Relaxed surfaces of Sr3Ga3SbSi2O14 (P321)

Miller indices refer to the conventional cell with roughly a = 8.3 Å, c = 5.1 Å. A slab's termination, or an adsorbate's site, needn't be the most stable one. Unless it was free, the lattice is the bulk crystal's, which may come from another functional.

A (10-10) slab (6 Ga, 28 O, 2 Sb, 4 Si and 6 Sr atoms), relaxed in r2SCAN:
46
Lattice="5.0906 0 0 0 8.2861 0 0 0 30.1409" pbc="T T F"
O 2.918 7.281 7.872
Sr 5.06 6.408 8.479
O 3.262 1.434 9.105
Si 2.593 8.217 9.122
O 1.043 8.245 9.514
O 3.878 4.325 9.79
Ga 2.796 2.851 10.07
O 3.422 7.496 10.427
O 1.126 5.554 10.574
O 1.09 2.752 10.709
Sb 5.067 4.221 11.376
Ga 2.527 6.305 11.477
Sr 0.033 0.584 11.551
O 3.706 2.715 11.888
O 3.84 5.394 12.391
O 1.674 7.29 12.828
O 1.025 4.186 13.053
Ga 2.487 3.116 13.245
O 1.699 1.473 13.681
O 3.96 0.005 13.949
Si 2.364 8.273 13.947
Sr 5.087 5.926 14.528
O 3.399 3.608 14.775
O 1.692 7.751 15.366
Sr 0.004 1.783 15.613
O 1.13 4.148 16.192
Si 2.727 4.13 16.194
O 3.392 5.616 16.46
Ga 2.603 7.259 16.896
O 4.066 0.043 17.088
O 3.417 3.147 17.313
O 1.25 1.251 17.75
O 1.385 6.858 18.253
Sr 5.057 4.727 18.59
Ga 2.563 2.162 18.664
Sb 0.024 0.078 18.765
O 4.001 6.895 19.432
O 3.965 1.411 19.567
O 1.668 3.353 19.714
Ga 2.294 6.994 20.071
O 1.213 0.182 20.351
O 4.047 4.102 20.627
Si 2.497 4.074 21.019
O 1.828 5.577 21.036
Sr 0.031 2.265 21.662
O 2.172 3.138 22.269

A (11-21) slab (12 Ga, 56 O, 4 Sb, 8 Si and 12 Sr atoms), relaxed in r2SCAN with the first 36 atoms held:
92
Lattice="9.7249 0 0 -0.8654 9.6863 0 0 0 28.1756" pbc="T T F"
Si 4.084 0.921 11.922
Sr 7.333 1.982 12.034
O 0.509 2.344 12
Sr 1.322 7.48 12.034
O 5.818 5.362 12.072
Ga 7.547 5.585 12.623
O 8.622 7.063 12.578
Ga 4.892 8.014 12.623
O 1.216 4.874 12.72
O 5.222 0.105 12.787
Sr 3.803 4.158 12.989
O 3.17 1.678 13.062
O 0.117 9.396 13.143
O 3.476 7.041 13.346
Ga 1.352 1.478 13.419
Sb 7.994 8.74 13.424
O 6.268 7.852 13.815
O 8.353 0.864 14.049
O 5.912 2.92 14.127
O 7.584 5.052 14.407
O 1.068 2.532 14.885
Si 3.045 6.873 14.925
O 1.424 7.162 14.939
Si 6.749 3.834 15.135
Sr 4.852 0.708 15.248
Sr 0.273 4.896 15.248
O 3.174 5.258 15.214
O 8.483 8.275 15.286
O 2.427 0.29 15.791
Ga 8.422 1.241 15.836
Ga 0.487 8.499 15.836
O 3.881 7.787 15.934
O 7.887 3.018 16
Sr 6.468 7.071 16.202
O 5.835 4.592 16.275
O 3.647 2.623 16.356
O -0.361 6.612 7.912
O 1.292 8.933 8.104
O 5.596 1.397 8.505
O 4.109 6.077 8.637
Si 0.511 7.65 8.724
Si 7.103 1.003 8.8
Sr 3.535 8.478 8.839
O 6.473 9.135 8.839
O 2.997 3.175 8.867
Sr 8.375 4.72 8.912
O 8.239 1.994 9.208
Ga 4.686 2.858 9.407
Ga 2.493 5.017 9.414
Sr 1.383 1.194 9.525
O 5.986 4.128 9.481
O 1.673 6.785 9.595
O 7.057 6.514 9.918
O -0.393 8.439 9.93
O 0.824 4.165 10.093
Sb 5.234 5.819 10.216
Ga 7.534 8.244 10.157
O 3.22 0.028 10.917
O 3.579 4.984 10.9
O 4.772 7.663 10.855
O 4.912 2.111 11.154
Si 0.412 3.967 11.662
O 8.498 4.246 11.72
O 7.224 9.302 11.67
O 7.003 0.249 16.517
Sb 1.722 1.976 16.633
Ga 4.025 4.431 16.56
O 0.028 1.129 17.072
O 1.45 3.807 17.331
O 8.501 5.912 17.468
O 0.424 8.089 17.705
O 3.902 5.56 17.991
Si 6.631 0.086 18.103
O 4.997 0.373 18.129
Ga 4.073 1.921 18.345
Sr 2.958 7.791 18.321
O 5.831 8.156 18.372
O 2.362 1.382 18.453
Sr 7.737 3.536 18.495
Si -0.381 6.846 18.472
O 5.109 3.186 19.038
O 7.498 1.003 19.053
Ga 1.266 4.231 19.224
O 0.874 6.065 19.184
Sr 0.127 0.676 19.471
O 8.303 7.573 19.594
O 0.022 3.059 19.732
Sb 4.512 4.958 19.713
O 6.474 5.217 19.71
Ga 6.503 7.059 19.696
O 2.849 4.242 20.296
O 4.645 6.812 20.376

A (21-31) slab (15 Ga, 70 O, 5 Sb, 10 Si and 15 Sr atoms), relaxed in r2SCAN with the first 46 atoms held:
115
Lattice="9.7249 0 0 1.7994 13.003 0 0 0 28.6086" pbc="T T F"
O 3.17 3.919 12.017
Sr 3.987 12.905 11.981
O 5.222 2.327 12.14
Ga 5.757 0.564 12.42
Ga 1.352 3.814 12.413
O 7.584 7.52 12.487
Si 3.045 9.413 12.539
O 1.424 9.696 12.481
O 8.483 10.861 12.542
O 0.982 2.032 12.582
O 11.287 12.634 12.611
O 5.912 5.386 12.742
Sb 8.86 1.465 13.016
Ga 10.212 11.213 13.02
O 8.353 3.374 13.175
O 3.174 7.919 13.218
Sr 9.998 7.577 13.34
O 3.881 10.548 13.29
O 6.141 12.803 13.361
Si 6.749 6.521 13.493
O 7.133 0.701 13.615
O 1.068 5.197 13.573
Sr 6.468 9.921 13.727
Sr 4.852 3.519 14.375
O 5.835 7.536 14.411
O 7.887 5.944 14.533
Ga 8.422 4.181 14.813
Ga 4.017 7.431 14.806
Si 3.91 0.027 14.933
O 2.29 0.31 14.874
O 9.348 1.475 14.936
O 10.249 11.137 14.881
O 2.427 3.248 15.005
O 3.647 5.649 14.976
O 8.577 9.003 15.136
Ga 1.352 1.828 15.413
Sb 1.799 5.083 15.41
O 1.293 6.991 15.569
O 5.839 11.536 15.612
O 4.746 1.163 15.684
Sr 2.938 11.194 15.734
O 7.006 3.417 15.754
Si 9.413 10.138 15.887
O 9.798 4.319 16.008
O 3.733 8.814 15.966
Sr 7.333 0.535 16.121
O 4.085 12.77 7.612
O 2.369 10.706 8.269
Sr 4.237 0.095 8.714
Si 3.254 11.953 8.679
O 6.828 10.697 9.034
O 0.647 0.061 9.684
Sr 1.312 9.3 9.673
O 5.671 7.876 9.939
O 4.369 11.457 9.877
O 4.894 3.998 10.134
O 8.279 6.141 10.123
Ga 5.161 9.78 10.064
O 9.757 11.409 10.12
O 3.346 1.66 10.44
O 8.691 9.001 10.357
Ga 10.574 12.971 10.383
Si 9.785 5.805 10.472
O 1.237 6.819 10.613
Ga 7.342 7.825 10.617
Sb 7.919 10.834 10.614
O 7.489 12.761 10.8
O 9.983 4.314 10.931
Si 4.091 2.922 11.04
Sr 7.12 3.841 11.021
Sr 4.026 6.3 11.046
O 3.491 9.1 10.989
O 8.15 1.505 11.156
O 6.327 10.013 11.477
Sr 7.583 7.068 16.782
O 8.495 11.128 16.821
O 10.596 9.584 16.893
Ga 4.102 5.495 17.188
Ga 1.324 7.818 17.213
Ga 6.671 11.04 17.159
O 1.273 1.92 17.312
Si 6.626 3.639 17.324
O 4.984 3.924 17.293
O 2.363 5.07 17.333
O 5.125 6.928 17.378
O 6.412 9.256 17.629
O 11.187 12.724 17.565
Sb 4.413 8.753 17.849
Sr 3.832 1.733 18.037
O 6.675 2.129 17.965
O 7.498 4.769 17.984
O 4.15 10.695 17.988
O 9.657 7.011 18.069
Si 0.47 0.878 18.337
O 6.576 12.496 18.255
O 2.727 7.95 18.402
Sr 9.836 4.322 18.572
O 1.747 0.339 19.206
Sr 10.297 10.736 19.16
O 9.131 1.816 19.25
Ga 7.317 1.39 19.529
Ga 6.778 8.953 19.635
Si 9.39 7.223 19.738
O 7.752 7.468 19.71
Ga 3.925 11.596 19.725
O 4.976 8.615 19.757
O 7.693 10.469 20.007
O 9.095 12.623 20.004
Sb 7.134 12.346 20.097
O 5.464 1.319 20.235
O 10.163 8.554 20.202
O 9.895 5.866 20.389
O 2.616 10.645 20.457
O 5.43 11.911 20.82
Sr 2.672 8.381 20.863

A (20-21) slab (12 Ga, 56 O, 4 Sb, 8 Si and 12 Sr atoms), relaxed in r2SCAN with the first 37 atoms held:
92
Lattice="8.2861 0 0 4.143 12.4559 0 0 0 26.978" pbc="T T F"
Sr 6.495 2.373 11.702
Si 4.143 11.916 11.706
O 2.656 4.294 11.936
O 9.739 6.981 11.979
O 6.976 9.805 12.018
Ga 9.325 5.205 12.103
Sr 3.583 8.322 12.099
Sb 8.286 8.322 12.099
Ga 9.325 11.439 12.095
O 6.976 6.839 12.18
O 9.739 9.663 12.219
O 10.942 12.35 12.262
Sr 2.352 1.814 12.496
Si 4.143 4.728 12.492
O 5.064 11.785 13.064
O 8.144 12.449 13.057
O 4.709 3.375 13.24
O 4.143 6.033 13.413
Ga 6.208 10.402 13.565
O 8.286 2.315 13.718
O 8.852 4.974 13.891
O 8.144 8.355 14.074
O 5.064 9.02 14.067
Si 8.286 3.621 14.639
Sr 6.495 6.534 14.635
O 10.942 8.455 14.869
O 9.739 11.142 14.912
Sb 4.143 0.027 15.032
Sr 7.726 0.027 15.032
O 2.833 1.51 14.951
Ga 5.182 3.144 15.028
Ga 9.325 9.366 15.036
O 6.976 11 15.113
O 5.596 1.368 15.152
O 6.799 4.055 15.195
Sr 2.352 5.975 15.428
Si 4.143 8.888 15.425
O 4.978 0.574 8.075
O 4.571 9.034 8.068
O 7.944 0.268 8.208
O 4.319 6.17 8.212
Ga 6.556 1.371 8.317
Si 4.18 7.634 8.781
Sr 10.955 10.433 8.832
O 1.453 2.71 8.863
O 6.742 12.339 9.043
O 6.603 2.967 9.09
Sb 8.357 4.195 9.131
Ga 1.108 0.95 9.159
Sr 3.743 4.044 9.154
O 9.963 5.369 9.287
O 7.45 6.002 9.307
O 10.916 8.022 9.344
Si 4.103 0.389 9.485
Ga 9.394 7.046 9.647
Sr 6.32 9.872 9.605
O 8.281 8.411 10.108
O 5.084 7.693 10.214
O 8.987 11.584 10.225
O 4.108 1.728 10.367
Ga 6.177 6.269 10.622
O 4.151 10.623 10.756
O 0.524 0.82 10.921
O 8.244 4.081 11.089
O 5.103 4.832 11.129
O 4.114 4.315 15.865
O 9.254 3.49 15.964
O 4.702 7.532 16.164
O 4.124 10.235 16.279
Ga 2.009 2.046 16.555
O 8.376 6.621 16.667
O 8.895 9.283 16.802
O 0.9 0.626 16.88
O 8.215 12.44 17.004
Ga 5.168 1.352 17.585
Si 8.358 7.946 17.618
Sr 6.234 10.799 17.613
O 6.697 0.366 17.81
O 3.34 2.404 17.792
Sb 4.163 4.258 17.812
O 5.747 3.076 17.892
O 2.543 5.173 17.971
Ga 5.169 7.434 18.033
O 6.806 8.326 18.033
Sr 8.097 4.451 18.114
Si 8.264 0.707 18.32
O 5.486 5.632 18.259
Sr 10.828 10.147 18.451
O 8.478 2.2 18.816
O 4.089 8.524 18.898
O 9.257 7.971 18.955
O 4.539 11.809 19.076

A (20-21) slab (12 Ga, 56 O, 4 Sb, 8 Si and 12 Sr atoms), relaxed in r2SCAN with the first 37 atoms held:
92
Lattice="8.2861 0 0 4.143 12.4559 0 0 0 26.978" pbc="T T F"
Sr 6.495 2.373 11.702
Si 4.143 11.916 11.706
O 2.656 4.294 11.936
O 9.739 6.981 11.979
O 6.976 9.805 12.018
Ga 9.325 5.205 12.103
Sr 3.583 8.322 12.099
Sb 8.286 8.322 12.099
Ga 9.325 11.439 12.095
O 6.976 6.839 12.18
O 9.739 9.663 12.219
O 10.942 12.35 12.262
Sr 2.352 1.814 12.496
Si 4.143 4.728 12.492
O 5.064 11.785 13.064
O 8.144 12.449 13.057
O 4.709 3.375 13.24
O 4.143 6.033 13.413
Ga 6.208 10.402 13.565
O 8.286 2.315 13.718
O 8.852 4.974 13.891
O 8.144 8.355 14.074
O 5.064 9.02 14.067
Si 8.286 3.621 14.639
Sr 6.495 6.534 14.635
O 10.942 8.455 14.869
O 9.739 11.142 14.912
Sb 4.143 0.027 15.032
Sr 7.726 0.027 15.032
O 2.833 1.51 14.951
Ga 5.182 3.144 15.028
Ga 9.325 9.366 15.036
O 6.976 11 15.113
O 5.596 1.368 15.152
O 6.799 4.055 15.195
Sr 2.352 5.975 15.428
Si 4.143 8.888 15.425
O 4.979 0.575 8.078
O 4.572 9.032 8.068
O 7.946 0.265 8.208
O 4.325 6.168 8.214
Ga 6.558 1.369 8.32
Si 4.18 7.632 8.781
Sr 10.954 10.43 8.832
O 1.46 2.707 8.866
O 6.743 12.338 9.046
O 6.603 2.959 9.1
Sb 8.36 4.195 9.126
Ga 1.11 0.949 9.16
Sr 3.743 4.043 9.156
O 9.967 5.368 9.296
O 7.458 6.009 9.312
O 10.914 8.019 9.338
Si 4.104 0.388 9.489
Ga 9.389 7.044 9.646
Sr 6.319 9.87 9.605
O 8.283 8.417 10.109
O 5.083 7.693 10.215
O 8.989 11.581 10.226
O 4.11 1.724 10.375
Ga 6.177 6.269 10.62
O 4.15 10.622 10.757
O 0.525 0.819 10.922
O 8.243 4.081 11.088
O 5.103 4.833 11.129
O 4.113 4.311 15.869
O 9.253 3.49 15.966
O 4.687 7.525 16.162
O 4.126 10.233 16.282
Ga 2.011 2.047 16.552
O 8.395 6.612 16.663
O 8.932 9.273 16.81
O 0.895 0.634 16.886
O 8.211 12.441 17.004
Ga 5.162 1.352 17.588
Si 8.365 7.94 17.611
Sr 6.229 10.8 17.613
O 6.694 0.368 17.814
O 3.337 2.405 17.794
Sb 4.166 4.259 17.815
O 5.745 3.074 17.9
O 2.547 5.176 17.978
Ga 5.171 7.435 18.024
O 6.802 8.333 17.954
Sr 8.101 4.455 18.116
Si 8.258 0.71 18.324
O 5.492 5.634 18.253
Sr 10.842 10.135 18.465
O 8.469 2.201 18.83
O 4.125 8.535 18.919
O 9.231 7.949 18.967
O 4.534 11.813 19.08
